Orthorhombic BaCaBeSb2 from first principles

BaCaBeSb2 was modelled from BaCaZnSb2 (Cmc21; itself a constructed crystal) by replacing Zn by Be.

How was it computed?
r2SCAN: meta-GGA DFT (our DFT code), gave the structure
HSE06: hybrid DFT (VASP), at the r2SCAN geometry
PBEsol: plane-wave DFT (our DFT code), relaxed for itself
SevenNet-0: machine-learned potential, relaxed for itself

Computing times, on virtual CPUs of a shared AMD EPYC server
Method | k-points | One run
r2SCAN (our DFT code) | 7×5×7 | 3.6 min on 1 CPU
PBEsol (our DFT code) | 7×5×7 | 2.3 min on 1 CPU
HSE06 (VASP) | 4×3×4 | not given
SevenNet-0 | n/a | under 1 s on 1 CPU
One run is the wall time to compute the 10-atom cell from scratch, at fixed geometry with those k-points, plus any analysis of its bands, orbitals and charges, which differs between methods.

Spin-orbit coupling is left out of the properties listed below, though the crystal holds Sb.

Where are the atoms?
The crystal is orthorhombic (Cmc21). Its primitive cell in POSCAR format:
BaCaBeSb2
1.0
4.5551 0 0
0 0 7.3609
2.2776 -8.9897 0
Ca Be Sb Ba
2 2 4 2
Direct
0.0175 0.7639 0.9651
0.9825 0.2639 0.0349
0.4186 0.6195 0.1627
0.5814 0.1195 0.8373
0.15 0.036 0.7
0.85 0.536 0.3
0.4425 0.9817 0.1149
0.5575 0.4817 0.8851
0.205 0.4969 0.59
0.795 0.9969 0.41

What does the calculation predict?
Band gap (eV): r2SCAN gives 0.44, HSE06 gives 0.64, PBEsol gives 0.06
Formation energy (eV/atom): r2SCAN gives −0.901, PBEsol gives −0.753, SevenNet-0 gives −0.741
Volume per atom (Å³): r2SCAN gives 30.14, PBEsol gives 28.90, SevenNet-0 gives 30.44
Bulk modulus (GPa): SevenNet-0 gives 39
Harmonic-mean electron mass (m_e): r2SCAN gives 0.357
Harmonic-mean hole mass (m_e): r2SCAN gives 0.31

In r2SCAN the gap is indirect; the valence edge is mainly Sb p.

What is known of its stability?
At 0 K, r2SCAN finds no imaginary vibration at the zone centre.